Relaxed structures from a DFT study of the reaction Sn (second layer) + Si (top layer) → Sn (top layer) + Si (second layer) (direct exchange between the top two layers; the two bonded atoms swap places directly, with no adatom or vacancy to help) on Cl-covered Si(001)-2×1, strained by +1.5% in its plane

They can include metastable forms and reference structures, such as a clean host or a free molecule. Learned potentials proposed many of the starting structures, and made any amorphous part.

A slab (Cl16H32Si111Sn), relaxed in r2SCAN+rVV10 with the first 64 atoms held:
160
Lattice="15.6054 0 0 0 15.6054 0 0 0 22.5" pbc="T T F"
H 1.951 0.807 6
H 5.852 0.807 6
H 9.753 0.807 6
H 13.655 0.807 6
H 1.951 3.094 6
H 5.852 3.094 6
H 9.753 3.094 6
H 13.655 3.094 6
H 1.951 4.708 6
H 5.852 4.708 6
H 9.753 4.708 6
H 13.655 4.708 6
H 1.951 6.996 6
H 5.852 6.996 6
H 9.753 6.996 6
H 13.655 6.996 6
H 1.951 8.61 6
H 5.852 8.61 6
H 9.753 8.61 6
H 13.655 8.61 6
H 1.951 10.897 6
H 5.852 10.897 6
H 9.753 10.897 6
H 13.655 10.897 6
H 1.951 12.511 6
H 5.852 12.511 6
H 9.753 12.511 6
H 13.655 12.511 6
H 1.951 14.798 6
H 5.852 14.798 6
H 9.753 14.798 6
H 13.655 14.798 6
Si 1.951 1.951 6.955
Si 5.852 1.951 6.955
Si 9.753 1.951 6.955
Si 13.655 1.951 6.955
Si 1.951 5.852 6.955
Si 5.852 5.852 6.955
Si 9.753 5.852 6.955
Si 13.655 5.852 6.955
Si 1.951 9.753 6.955
Si 5.852 9.753 6.955
Si 9.753 9.753 6.955
Si 13.655 9.753 6.955
Si 1.951 13.655 6.955
Si 5.852 13.655 6.955
Si 9.753 13.655 6.955
Si 13.655 13.655 6.955
Si 0 1.951 8.3
Si 3.901 1.951 8.3
Si 7.803 1.951 8.3
Si 11.704 1.951 8.3
Si 0 5.852 8.3
Si 3.901 5.852 8.3
Si 7.803 5.852 8.3
Si 11.704 5.852 8.3
Si 0 9.753 8.3
Si 3.901 9.753 8.3
Si 7.803 9.753 8.3
Si 11.704 9.753 8.3
Si 0 13.655 8.3
Si 3.901 13.655 8.3
Si 7.803 13.655 8.3
Si 11.704 13.655 8.3
Si 3.939 0.002 9.645
Si 7.776 0.002 9.645
Si 11.74 0.001 9.641
Si 15.58 -0.001 9.639
Si 3.922 3.895 9.636
Si 7.772 3.904 9.649
Si 11.733 3.897 9.642
Si 15.564 3.9 9.641
Si 3.922 7.809 9.636
Si 7.771 7.8 9.649
Si 11.734 7.807 9.642
Si 15.565 7.804 9.641
Si 3.939 11.702 9.645
Si 7.776 11.703 9.645
Si 11.739 11.703 9.641
Si 15.58 11.705 9.639
Si 1.955 -0.001 10.9
Si 9.76 0.007 10.904
Si 1.939 3.898 10.896
Si 9.759 3.9 10.909
Si 1.939 7.806 10.897
Si 9.759 7.803 10.908
Si 1.955 11.705 10.9
Si 9.76 11.697 10.904
Si 5.859 0.005 11.076
Si 5.836 3.888 11.058
Si 13.649 3.904 11.074
Si 5.835 7.816 11.058
Si 13.649 7.801 11.074
Si 5.859 11.699 11.076
Si 13.663 11.707 11.061
Si 13.663 15.602 11.061
Si 1.953 1.95 12.204
Si 9.765 1.954 12.223
Si 1.894 5.852 12.192
Si 9.802 5.852 12.198
Si 9.765 9.75 12.222
Si 1.953 9.754 12.203
Si 1.958 13.655 12.204
Si 9.768 13.655 12.196
Si 13.668 1.943 12.446
Si 5.709 5.852 12.393
Si 13.668 9.761 12.446
Si 13.666 13.654 12.448
Si 5.865 1.955 12.476
Si 13.642 5.852 12.473
Si 5.865 9.749 12.476
Si 5.856 13.655 12.455
Si 0.108 1.946 13.682
Si 3.798 1.949 13.683
Si 7.928 1.909 13.716
Si 11.627 1.936 13.682
Si 0.081 5.852 13.695
Si 3.719 5.852 13.659
Si 11.597 5.852 13.709
Si 0.108 9.757 13.682
Si 3.798 9.755 13.683
Si 7.928 9.795 13.715
Si 11.627 9.767 13.682
Si 0.112 13.654 13.68
Si 3.802 13.654 13.684
Si 7.919 13.654 13.664
Si 11.615 13.654 13.673
Sn 7.817 5.851 13.862
Si 3.17 -0.001 14.878
Si 0.727 3.897 14.88
Si 3.154 3.898 14.869
Si 11.034 3.868 14.91
Si 0.727 7.807 14.88
Si 3.155 7.806 14.869
Si 11.035 7.836 14.911
Si 0.74 11.706 14.876
Si 3.169 11.705 14.877
Si 8.557 11.743 14.875
Si 10.986 11.714 14.875
Si 0.74 15.603 14.875
Si 8.557 15.565 14.876
Si 10.986 15.594 14.875
Si 8.623 3.724 15.055
Si 8.623 7.979 15.054
Cl 3.862 0.003 16.819
Cl 0.063 3.89 16.83
Cl 3.883 3.925 16.797
Cl 11.821 3.882 16.814
Cl 0.062 7.812 16.83
Cl 3.885 7.78 16.796
Cl 11.82 7.819 16.816
Cl 0.05 11.706 16.817
Cl 3.859 11.7 16.819
Cl 11.675 11.71 16.817
Cl 7.859 11.765 16.813
Cl 7.859 15.541 16.814
Cl 0.051 15.6 16.817
Cl 11.673 15.598 16.818
Cl 8.039 3.631 17.027
Cl 8.042 8.072 17.027

A slab (Cl16H32Si111Sn), relaxed in r2SCAN+rVV10 with the first 64 atoms held:
160
Lattice="15.6054 0 0 0 15.6054 0 0 0 25" pbc="T T F"
H 1.951 0.807 6
H 5.852 0.807 6
H 9.753 0.807 6
H 13.655 0.807 6
H 1.951 3.094 6
H 5.852 3.094 6
H 9.753 3.094 6
H 13.655 3.094 6
H 1.951 4.708 6
H 5.852 4.708 6
H 9.753 4.708 6
H 13.655 4.708 6
H 1.951 6.996 6
H 5.852 6.996 6
H 9.753 6.996 6
H 13.655 6.996 6
H 1.951 8.61 6
H 5.852 8.61 6
H 9.753 8.61 6
H 13.655 8.61 6
H 1.951 10.897 6
H 5.852 10.897 6
H 9.753 10.897 6
H 13.655 10.897 6
H 1.951 12.511 6
H 5.852 12.511 6
H 9.753 12.511 6
H 13.655 12.511 6
H 1.951 14.798 6
H 5.852 14.798 6
H 9.753 14.798 6
H 13.655 14.798 6
Si 1.951 1.951 6.955
Si 5.852 1.951 6.955
Si 9.753 1.951 6.955
Si 13.655 1.951 6.955
Si 1.951 5.852 6.955
Si 5.852 5.852 6.955
Si 9.753 5.852 6.955
Si 13.655 5.852 6.955
Si 1.951 9.753 6.955
Si 5.852 9.753 6.955
Si 9.753 9.753 6.955
Si 13.655 9.753 6.955
Si 1.951 13.655 6.955
Si 5.852 13.655 6.955
Si 9.753 13.655 6.955
Si 13.655 13.655 6.955
Si 0 1.951 8.3
Si 3.901 1.951 8.3
Si 7.803 1.951 8.3
Si 11.704 1.951 8.3
Si 0 5.852 8.3
Si 3.901 5.852 8.3
Si 7.803 5.852 8.3
Si 11.704 5.852 8.3
Si 0 9.753 8.3
Si 3.901 9.753 8.3
Si 7.803 9.753 8.3
Si 11.704 9.753 8.3
Si 0 13.655 8.3
Si 3.901 13.655 8.3
Si 7.803 13.655 8.3
Si 11.704 13.655 8.3
Si 3.932 0 9.641
Si 7.772 0 9.642
Si 11.739 0 9.64
Si 15.575 0 9.641
Si 3.928 3.898 9.637
Si 7.777 3.902 9.645
Si 11.736 3.902 9.643
Si 15.575 3.9 9.639
Si 3.934 7.803 9.646
Si 7.772 7.803 9.645
Si 15.571 7.803 9.643
Si 3.929 11.707 9.637
Si 7.777 11.703 9.645
Si 11.736 11.704 9.643
Si 15.576 11.706 9.639
Si 11.728 7.803 9.651
Si 1.951 0 10.901
Si 9.758 0 10.896
Si 1.949 3.9 10.9
Si 9.759 3.909 10.912
Si 1.948 7.803 10.901
Si 9.744 7.802 10.921
Si 1.949 11.706 10.9
Si 9.759 11.696 10.912
Si 5.85 0 11.064
Si 13.657 0 11.066
Si 5.847 3.891 11.055
Si 13.66 3.898 11.063
Si 5.856 7.803 11.073
Si 13.653 7.803 11.071
Si 5.847 11.715 11.055
Si 13.66 11.708 11.063
Si 9.758 1.948 12.203
Si 1.951 1.95 12.205
Si 1.946 5.851 12.203
Si 9.745 5.855 12.235
Si 9.746 9.75 12.235
Si 1.946 9.755 12.203
Si 1.951 13.655 12.205
Si 9.758 13.657 12.203
Si 5.836 5.832 12.439
Si 13.661 5.843 12.45
Si 5.836 9.774 12.439
Si 13.661 9.762 12.449
Si 5.85 1.947 12.451
Si 13.658 1.949 12.452
Si 5.85 13.659 12.452
Si 13.659 13.656 12.452
Si 7.907 1.922 13.673
Si 11.605 1.948 13.68
Si 0.105 1.95 13.682
Si 3.798 1.95 13.682
Si 7.868 5.741 13.676
Si 3.794 5.845 13.674
Si 11.619 5.845 13.691
Si 0.105 5.852 13.687
Si 0.105 9.754 13.687
Si 3.794 9.761 13.674
Si 11.619 9.761 13.691
Si 7.868 9.864 13.676
Si 0.105 13.655 13.682
Si 3.797 13.656 13.682
Si 7.907 13.684 13.674
Si 11.606 13.658 13.68
Si 0.736 0 14.875
Si 3.166 0 14.875
Si 8.545 0 14.874
Si 10.974 0 14.876
Si 8.539 3.839 14.877
Si 0.735 3.9 14.877
Si 3.165 3.9 14.876
Si 10.971 3.891 14.879
Si 0.754 7.803 14.877
Si 3.183 7.803 14.861
Si 11.171 7.803 14.943
Si 0.735 11.706 14.877
Si 3.165 11.706 14.876
Si 10.971 11.714 14.879
Si 8.539 11.766 14.877
Sn 8.534 7.803 15.085
Cl 0.044 -0.001 16.815
Cl 3.858 0 16.816
Cl 7.846 0 16.811
Cl 11.666 0 16.815
Cl 0.04 3.898 16.816
Cl 3.861 3.905 16.814
Cl 7.85 3.871 16.816
Cl 11.648 3.896 16.825
Cl 0.134 7.803 16.84
Cl 3.897 7.804 16.791
Cl 12.076 7.803 16.789
Cl 0.039 11.706 16.815
Cl 3.86 11.701 16.814
Cl 7.848 11.731 16.815
Cl 11.649 11.71 16.824
Cl 7.768 7.799 17.296

A slab (Cl16H32Si111Sn), relaxed in r2SCAN+rVV10 with the first 64 atoms held:
160
Lattice="15.6054 0 0 0 15.6054 0 0 0 25" pbc="T T F"
H 1.951 0.807 6
H 5.852 0.807 6
H 9.753 0.807 6
H 13.655 0.807 6
H 1.951 3.094 6
H 5.852 3.094 6
H 9.753 3.094 6
H 13.655 3.094 6
H 1.951 4.708 6
H 5.852 4.708 6
H 9.753 4.708 6
H 13.655 4.708 6
H 1.951 6.996 6
H 5.852 6.996 6
H 9.753 6.996 6
H 13.655 6.996 6
H 1.951 8.61 6
H 5.852 8.61 6
H 9.753 8.61 6
H 13.655 8.61 6
H 1.951 10.897 6
H 5.852 10.897 6
H 9.753 10.897 6
H 13.655 10.897 6
H 1.951 12.511 6
H 5.852 12.511 6
H 9.753 12.511 6
H 13.655 12.511 6
H 1.951 14.798 6
H 5.852 14.798 6
H 9.753 14.798 6
H 13.655 14.798 6
Si 1.951 1.951 6.955
Si 5.852 1.951 6.955
Si 9.753 1.951 6.955
Si 13.655 1.951 6.955
Si 1.951 5.852 6.955
Si 5.852 5.852 6.955
Si 9.753 5.852 6.955
Si 13.655 5.852 6.955
Si 1.951 9.753 6.955
Si 5.852 9.753 6.955
Si 9.753 9.753 6.955
Si 13.655 9.753 6.955
Si 1.951 13.655 6.955
Si 5.852 13.655 6.955
Si 9.753 13.655 6.955
Si 13.655 13.655 6.955
Si 0 1.951 8.3
Si 3.901 1.951 8.3
Si 7.803 1.951 8.3
Si 11.704 1.951 8.3
Si 0 5.852 8.3
Si 3.901 5.852 8.3
Si 7.803 5.852 8.3
Si 11.704 5.852 8.3
Si 0 9.753 8.3
Si 3.901 9.753 8.3
Si 7.803 9.753 8.3
Si 11.704 9.753 8.3
Si 0 13.655 8.3
Si 3.901 13.655 8.3
Si 7.803 13.655 8.3
Si 11.704 13.655 8.3
Si 7.777 0.001 9.645
Si 11.736 0 9.643
Si 3.934 3.901 9.646
Si 7.772 3.901 9.645
Si 15.571 3.901 9.643
Si 3.928 7.806 9.637
Si 7.777 7.802 9.645
Si 11.736 7.802 9.643
Si 15.576 7.804 9.639
Si 3.932 11.704 9.641
Si 7.772 11.704 9.642
Si 11.739 11.704 9.64
Si 15.575 11.704 9.641
Si 3.929 15.602 9.637
Si 15.576 15.604 9.639
Si 11.728 3.901 9.651
Si 1.949 -0.001 10.9
Si 9.759 0.008 10.912
Si 1.948 3.901 10.901
Si 9.744 3.902 10.921
Si 1.949 7.804 10.9
Si 9.759 7.795 10.912
Si 1.951 11.704 10.901
Si 9.758 11.704 10.896
Si 5.856 3.901 11.073
Si 13.653 3.901 11.071
Si 5.847 7.813 11.055
Si 13.66 7.806 11.063
Si 5.85 11.704 11.064
Si 13.657 11.704 11.066
Si 5.847 15.595 11.055
Si 13.66 15.602 11.063
Si 1.946 1.949 12.203
Si 9.746 1.954 12.235
Si 9.745 5.849 12.235
Si 1.946 5.853 12.203
Si 1.951 9.754 12.205
Si 9.758 9.756 12.203
Si 1.951 13.654 12.205
Si 9.758 13.652 12.203
Si 5.836 1.931 12.439
Si 13.661 1.942 12.45
Si 5.836 5.872 12.439
Si 13.661 5.861 12.45
Si 5.85 9.757 12.451
Si 13.659 9.755 12.452
Si 5.85 13.651 12.452
Si 13.659 13.653 12.452
Si 7.867 1.84 13.676
Si 3.794 1.944 13.674
Si 11.619 1.943 13.69
Si 0.105 1.95 13.687
Si 0.105 5.852 13.687
Si 3.794 5.859 13.674
Si 11.619 5.86 13.69
Si 7.868 5.963 13.676
Si 0.105 9.754 13.682
Si 3.798 9.754 13.682
Si 7.907 9.782 13.673
Si 11.606 9.757 13.679
Si 7.907 13.625 13.673
Si 0.105 13.654 13.682
Si 3.797 13.654 13.682
Si 11.606 13.651 13.68
Si 0.754 3.901 14.877
Si 3.183 3.901 14.861
Si 11.171 3.901 14.943
Si 0.735 7.804 14.877
Si 3.166 7.805 14.877
Si 10.971 7.813 14.879
Si 8.539 7.865 14.877
Si 0.736 11.704 14.875
Si 3.166 11.704 14.876
Si 8.545 11.704 14.874
Si 10.974 11.704 14.875
Si 8.539 15.543 14.876
Si 0.735 15.603 14.877
Si 3.165 15.604 14.876
Si 10.971 15.595 14.878
Sn 8.534 3.901 15.085
Cl 3.86 0.004 16.815
Cl 0.133 3.901 16.84
Cl 3.897 3.902 16.79
Cl 12.077 3.902 16.789
Cl 0.04 7.805 16.816
Cl 3.86 7.8 16.815
Cl 7.849 7.832 16.816
Cl 11.649 7.81 16.824
Cl 0.044 11.704 16.815
Cl 3.858 11.704 16.816
Cl 7.846 11.704 16.811
Cl 11.666 11.704 16.815
Cl 0.039 15.602 16.816
Cl 7.847 15.577 16.815
Cl 11.649 15.6 16.823
Cl 7.768 3.903 17.297

A slab (Cl16H32Si111Sn), relaxed in r2SCAN+rVV10 with the first 64 atoms held:
160
Lattice="15.6054 0 0 0 15.6054 0 0 0 25" pbc="T T F"
H 1.951 0.807 6
H 5.852 0.807 6
H 9.753 0.807 6
H 13.655 0.807 6
H 1.951 3.094 6
H 5.852 3.094 6
H 9.753 3.094 6
H 13.655 3.094 6
H 1.951 4.708 6
H 5.852 4.708 6
H 9.753 4.708 6
H 13.655 4.708 6
H 1.951 6.996 6
H 5.852 6.996 6
H 9.753 6.996 6
H 13.655 6.996 6
H 1.951 8.61 6
H 5.852 8.61 6
H 9.753 8.61 6
H 13.655 8.61 6
H 1.951 10.897 6
H 5.852 10.897 6
H 9.753 10.897 6
H 13.655 10.897 6
H 1.951 12.511 6
H 5.852 12.511 6
H 9.753 12.511 6
H 13.655 12.511 6
H 1.951 14.798 6
H 5.852 14.798 6
H 9.753 14.798 6
H 13.655 14.798 6
Si 1.951 1.951 6.955
Si 5.852 1.951 6.955
Si 9.753 1.951 6.955
Si 13.655 1.951 6.955
Si 1.951 5.852 6.955
Si 5.852 5.852 6.955
Si 9.753 5.852 6.955
Si 13.655 5.852 6.955
Si 1.951 9.753 6.955
Si 5.852 9.753 6.955
Si 9.753 9.753 6.955
Si 13.655 9.753 6.955
Si 1.951 13.655 6.955
Si 5.852 13.655 6.955
Si 9.753 13.655 6.955
Si 13.655 13.655 6.955
Si 0 1.951 8.3
Si 3.901 1.951 8.3
Si 7.803 1.951 8.3
Si 11.704 1.951 8.3
Si 0 5.852 8.3
Si 3.901 5.852 8.3
Si 7.803 5.852 8.3
Si 11.704 5.852 8.3
Si 0 9.753 8.3
Si 3.901 9.753 8.3
Si 7.803 9.753 8.3
Si 11.704 9.753 8.3
Si 0 13.655 8.3
Si 3.901 13.655 8.3
Si 7.803 13.655 8.3
Si 11.704 13.655 8.3
Si 3.939 0.002 9.645
Si 7.777 0.002 9.645
Si 11.739 0.001 9.64
Si 15.58 -0.001 9.639
Si 3.922 3.895 9.637
Si 7.772 3.904 9.649
Si 11.733 3.898 9.643
Si 15.565 3.9 9.641
Si 3.922 7.809 9.637
Si 7.772 7.8 9.649
Si 11.733 7.806 9.643
Si 15.565 7.804 9.641
Si 3.939 11.702 9.645
Si 7.777 11.703 9.645
Si 11.739 11.703 9.641
Si 15.58 11.705 9.639
Si 1.955 0 10.901
Si 9.761 0.007 10.904
Si 1.939 3.898 10.897
Si 9.757 3.901 10.91
Si 1.939 7.806 10.897
Si 9.757 7.803 10.91
Si 1.955 11.705 10.901
Si 9.761 11.697 10.904
Si 5.86 0.005 11.075
Si 5.837 3.888 11.058
Si 13.65 3.903 11.073
Si 5.836 7.816 11.058
Si 13.65 7.801 11.073
Si 5.86 11.699 11.075
Si 13.663 11.707 11.06
Si 13.663 15.602 11.06
Si 1.952 1.95 12.205
Si 9.764 1.953 12.222
Si 1.892 5.852 12.193
Si 9.799 5.852 12.203
Si 1.952 9.754 12.205
Si 9.764 9.751 12.222
Si 1.958 13.655 12.206
Si 9.767 13.655 12.196
Si 13.667 1.942 12.445
Si 5.711 5.852 12.395
Si 13.667 9.762 12.445
Si 13.666 13.655 12.447
Si 5.864 1.955 12.474
Si 13.642 5.852 12.471
Si 5.864 9.75 12.474
Si 5.856 13.655 12.453
Si 0.106 1.947 13.683
Si 3.798 1.95 13.683
Si 7.927 1.91 13.713
Si 11.628 1.937 13.68
Si 0.08 5.852 13.697
Si 3.72 5.852 13.657
Si 11.6 5.852 13.706
Si 0.106 9.757 13.683
Si 3.798 9.754 13.682
Si 7.927 9.794 13.713
Si 11.627 9.767 13.68
Si 0.11 13.655 13.68
Si 3.804 13.655 13.686
Si 7.917 13.655 13.662
Si 11.615 13.655 13.674
Sn 7.816 5.853 13.87
Si 3.169 0 14.877
Si 0.727 3.897 14.881
Si 3.153 3.899 14.867
Si 11.039 3.869 14.908
Si 0.728 7.807 14.882
Si 3.155 7.805 14.867
Si 11.039 7.835 14.908
Si 0.738 11.706 14.876
Si 3.169 11.704 14.878
Si 8.555 11.744 14.872
Si 10.984 11.714 14.874
Si 0.739 15.603 14.876
Si 8.556 15.566 14.872
Si 10.984 15.596 14.874
Si 8.626 3.723 15.053
Si 8.627 7.981 15.054
Cl 3.861 0.006 16.818
Cl 0.059 3.891 16.829
Cl 3.885 3.924 16.794
Cl 11.836 3.886 16.808
Cl 0.062 7.812 16.831
Cl 3.889 7.78 16.793
Cl 11.837 7.819 16.808
Cl 0.046 11.707 16.816
Cl 3.859 11.699 16.819
Cl 11.674 11.712 16.816
Cl 7.854 11.77 16.809
Cl 7.855 15.539 16.81
Cl 0.045 15.602 16.816
Cl 11.674 15.597 16.815
Cl 8.053 3.619 17.027
Cl 8.055 8.084 17.029
